Relaxed crystal structures

NaSr5Ge5N2 (Pmmn), relaxed in r2SCAN:
{"group": "Pmmn", "origin": 2, "cell": {"a": 3.981, "b": 18.023, "c": 9.015}, "sites": [["Na", "2a", 0.25, 0.25, 0.2445], ["Sr", "2b", 0.25, 0.75, 0.1559], ["Sr", "4e", 0.25, 0.0668, 0.8821], ["Sr", "4e", 0.25, 0.6119, 0.4715], ["Ge", "2a", 0.25, 0.25, 0.5758], ["Ge", "4e", 0.25, 0.057, 0.2576], ["Ge", "4e", 0.25, 0.6212, 0.8575], ["N", "4e", 0.25, 0.1674, 0.7028]]}
